Relaxed structures: I41/amd YSi2(001) on Im-3m Na(100)

9 cells of YSi2(001) on 8 of Na(100), with [100] along [01-1]; the film is strained by −0.2% and −0.2% in the plane and +0.5% along its normal. The learned potential PET-MAD placed the film on the substrate, for up to three pairs of terminations. DFT then relaxed up to 6 Å on each side of the interface, with the rest of the substrate held and the rest of the film rigid, and the same atoms of each slab alone.

The strained slab of I41/amd YSi2(001) alone (72 Si and 36 Y atoms), relaxed in r2SCAN+rVV10:
108
Lattice="8.3667 8.3667 0 -8.3667 8.3667 0 0 0 26.88" pbc="T T F"
Si -0.681 4.877 7
Si -3.47 7.667 7
Si 2.108 7.666 7
Si -6.259 10.455 7
Si -0.681 10.455 7
Si 4.897 10.455 7
Si -3.47 13.244 7
Si 2.108 13.244 7
Si -0.681 16.033 7
Y -0.681 2.09 8.112
Y -3.47 4.879 8.111
Y 2.107 4.879 8.112
Y -6.259 7.668 8.112
Y -0.681 7.668 8.111
Y 4.897 7.668 8.112
Y -3.47 10.457 8.112
Y 2.108 10.457 8.111
Y -0.681 13.246 8.111
Si -0.682 4.881 9.272
Si -3.471 7.669 9.272
Si 2.107 7.67 9.272
Si -6.26 10.458 9.272
Si -0.682 10.458 9.272
Si 4.896 10.459 9.272
Si -3.471 13.247 9.272
Si 2.107 13.247 9.272
Si -0.682 16.036 9.272
Si -2.073 3.483 10.501
Si -4.862 6.271 10.501
Si 0.716 6.271 10.502
Si -7.651 9.06 10.502
Si -2.073 9.06 10.501
Si 3.505 9.06 10.502
Si -4.862 11.849 10.502
Si 0.716 11.849 10.501
Si -2.073 14.638 10.502
Y 0.715 3.482 11.692
Y -2.073 6.271 11.692
Y 3.504 6.271 11.692
Y -4.862 9.06 11.692
Y 0.716 9.06 11.692
Y 6.293 9.06 11.692
Y -2.073 11.849 11.692
Y 3.504 11.849 11.692
Y 0.715 14.638 11.692
Si -2.076 3.481 12.805
Si -4.865 6.269 12.805
Si 0.713 6.269 12.805
Si -7.654 9.058 12.805
Si -2.076 9.058 12.805
Si 3.502 9.058 12.805
Si -4.865 11.847 12.805
Si 0.713 11.847 12.805
Si -2.076 14.636 12.805
Si -0.674 2.095 14.067
Si -3.462 4.884 14.067
Si 2.115 4.884 14.067
Si -6.251 7.673 14.067
Si -0.674 7.673 14.067
Si 4.904 7.673 14.067
Si -3.462 10.462 14.067
Si 2.115 10.462 14.067
Si -0.674 13.251 14.067
Y -0.675 4.883 15.184
Y -3.464 7.672 15.184
Y 2.114 7.672 15.184
Y -6.253 10.461 15.184
Y -0.675 10.461 15.184
Y 4.903 10.461 15.184
Y -3.464 13.25 15.184
Y 2.114 13.25 15.184
Y -0.675 16.039 15.184
Si -0.674 2.093 16.379
Si -3.463 4.882 16.379
Si 2.115 4.882 16.379
Si -6.252 7.671 16.379
Si -0.674 7.671 16.379
Si 4.904 7.671 16.379
Si -3.463 10.46 16.379
Si 2.115 10.46 16.379
Si -0.674 13.248 16.379
Si 0.716 3.492 17.634
Si -2.073 6.281 17.634
Si 3.505 6.281 17.634
Si -4.862 9.07 17.634
Si 0.716 9.07 17.634
Si 6.293 9.07 17.634
Si -2.073 11.859 17.634
Si 3.505 11.859 17.634
Si 0.716 14.648 17.634
Y -2.07 3.487 18.828
Y -4.859 6.276 18.828
Y 0.719 6.276 18.828
Y -7.647 9.065 18.828
Y -2.07 9.065 18.828
Y 3.508 9.065 18.828
Y -4.859 11.854 18.828
Y 0.719 11.854 18.828
Y -2.07 14.643 18.828
Si 0.717 3.483 19.923
Si -2.072 6.272 19.923
Si 3.506 6.272 19.923
Si -4.861 9.061 19.923
Si 0.717 9.061 19.923
Si 6.295 9.061 19.923
Si -2.072 11.85 19.923
Si 3.506 11.85 19.923
Si 0.717 14.639 19.923
